Relaxed surfaces of S4GeAg2Ba (I-42m)

Miller indices refer to the conventional cell with roughly a = 6.9 Å, c = 8.1 Å. A slab's termination, or an adsorbate's site, needn't be the most stable one. Unless it was free, the lattice is the bulk crystal's, which may come from another functional.

A (001) slab (6 Ag, 3 Ba, 3 Ge and 12 S atoms), relaxed in r2SCAN:
24
Lattice="6.8303 0 0 0 6.8303 0 0 0 27.9938" pbc="T T F"
S 5.566 1.399 8.631
S 1.264 5.431 8.631
Ag 0 3.415 8.736
Ge 0 0 9.805
Ba 3.415 3.415 10.069
S 1.305 1.249 11.146
S 5.525 5.582 11.146
Ag 0 3.415 11.799
Ag 3.415 0 11.958
S 4.716 2.129 12.74
S 2.114 4.701 12.74
Ba 0 0 13.997
Ge 3.415 3.415 13.997
S 2.114 2.129 15.253
S 4.716 4.701 15.253
Ag 3.415 0 16.036
Ag 0 3.415 16.195
S 5.525 1.249 16.847
S 1.305 5.582 16.847
Ba 3.415 3.415 17.925
Ge 0 0 18.189
Ag 0 3.415 19.257
S 1.264 1.399 19.362
S 5.566 5.431 19.362

A (001) slab (6 Ag, 3 Ba, 3 Ge and 12 S atoms), relaxed in r2SCAN with the first 8 atoms held:
24
Lattice="6.8303 0 0 0 6.8303 0 0 0 27.2249" pbc="T T F"
Ag 3.415 0 11.965
Ag 0 3.415 11.965
S 5.54 1.29 12.733
S 1.29 5.54 12.733
Ge 0 0 13.997
Ba 3.415 3.415 13.997
S 1.29 1.29 15.26
S 5.54 5.54 15.26
S 4.751 2.079 8.497
S 2.079 4.751 8.497
Ag 3.415 0 8.941
Ag 0 3.415 8.941
Ge 3.415 3.415 9.709
Ba 0 0 10.175
S 2.125 2.125 10.986
S 4.705 4.705 10.986
Ag 3.415 0 16.417
Ag 0 3.415 16.417
S 4.698 2.133 16.609
S 2.133 4.698 16.609
Ba 0 0 18.018
Ge 3.415 3.415 18.024
S 2.065 2.065 19.009
S 4.765 4.765 19.009

A (100) slab (8 Ag, 4 Ba, 4 Ge and 16 S atoms), relaxed in r2SCAN with the first 12 atoms held:
32
Lattice="6.8303 0 0 0 8.1292 0 0 0 28.6259" pbc="T T F"
Ba 3.415 0 12.605
Ag 0 2.032 12.605
Ge 3.415 4.065 12.605
Ag 0 6.097 12.605
S 2.125 2.801 13.896
S 4.705 5.328 13.896
S 5.54 1.263 14.73
S 1.29 6.866 14.73
Ge 0 0 16.021
Ag 3.415 2.032 16.021
Ba 0 4.065 16.021
Ag 3.415 6.097 16.021
S 5.602 1.403 7.832
S 1.229 6.726 7.832
Ge 0 0 9.009
Ag 3.58 1.429 9.234
Ag 3.25 6.7 9.234
Ba 0 4.065 9.272
S 1.358 1.251 10.343
S 5.472 6.878 10.343
S 4.726 2.799 11.336
S 2.104 5.33 11.336
S 1.311 1.265 17.29
S 5.52 6.864 17.29
S 4.773 2.813 18.283
S 2.057 5.316 18.283
Ba 3.415 0 19.353
Ag 0.165 2.635 19.392
Ag 6.665 5.494 19.392
Ge 3.415 4.065 19.617
S 2.186 2.661 20.794
S 4.644 5.468 20.794

A (101) slab (12 Ag, 6 Ba, 6 Ge and 24 S atoms), relaxed in r2SCAN with the first 22 atoms held:
48
Lattice="6.8303 0 0 0 10.6178 0 0 0 31.4883" pbc="T T F"
S 4.705 1.052 12.315
S 1.29 6.361 12.315
Ba 3.415 4.027 13.129
Ba 0 9.336 13.129
S 1.29 1.693 13.944
S 4.705 7.002 13.944
Ag 3.415 0.274 14.437
Ag 0 5.583 14.437
S 5.54 3.627 15.569
S 2.125 8.936 15.569
Ge 0 1.83 15.744
Ge 3.415 7.139 15.744
S 5.54 0.033 15.919
S 2.125 5.342 15.919
Ag 3.415 3.386 17.052
Ag 0 8.695 17.052
S 1.29 1.967 17.545
S 4.705 7.276 17.545
Ba 0 4.942 18.359
Ba 3.415 10.251 18.359
S 4.705 2.608 19.173
S 1.29 7.917 19.173
Ba 0.031 3.269 8.347
S 1.21 6.154 8.644
S 4.773 1.012 8.672
Ag 3.29 5.441 9.688
Ag 6.672 10.415 9.656
S 2.156 2.798 10.42
S 5.524 8.153 10.381
Ge 3.44 0.953 10.454
Ge 6.816 6.377 10.486
S 2.063 9.844 10.543
S 5.401 4.618 10.615
Ag 3.343 7.718 11.583
Ag 0.072 2.119 11.678
Ag 3.487 6.85 19.811
Ag 6.758 1.251 19.905
S 1.986 4.351 20.874
S 5.479 9.742 20.945
Ge 3.401 2.592 21.002
Ge 0.025 8.016 21.035
S 2.108 0.816 21.107
S 5.572 6.171 21.068
Ag 6.705 3.528 21.801
Ag 3.257 9.172 21.832
S 4.625 2.815 22.844
S 1.357 7.956 22.817
Ba 3.446 5.7 23.141

A (211) slab (8 Ag, 4 Ba, 4 Ge and 16 S atoms), relaxed in r2SCAN with the first 13 atoms held:
32
Lattice="6.3125 0 0 1.5391 10.5056 0 0 0 26.6185" pbc="T T F"
Ba 2.617 7.203 11.474
S 5.499 2.743 11.728
S 5.73 6.343 11.919
S 4.421 9.945 12.109
Ag 0.539 0.569 12.189
Ge 6.312 4.441 12.904
S 2.21 4.256 13
Ag 5.773 8.313 13.619
Ba 3.695 1.679 14.334
S 1.804 7.726 14.587
S 0.496 0.819 14.779
S 5.499 4.421 14.969
Ag 3.156 5.551 15.049
Ag 3.259 6.594 8.418
S 4.827 8.378 8.483
Ba 6.448 2.16 8.884
S 1.748 4.853 8.896
S 3.239 1.397 9.027
Ag 6.313 6.528 9.087
Ge 5.306 9.987 10.041
S 7.514 9.791 10.146
Ag 3.022 3.344 10.719
S 4.825 9.262 15.819
Ge 2.612 9.408 15.81
Ag 0.469 2.411 16.761
Ba 6.363 6.752 17.101
Ag 4.75 0.342 17.596
S 3.027 2.074 17.587
S 3.178 5.812 17.695
S 1.851 9.343 17.876
Ge 4.063 3.9 18.018
S 6.07 3.873 18.699
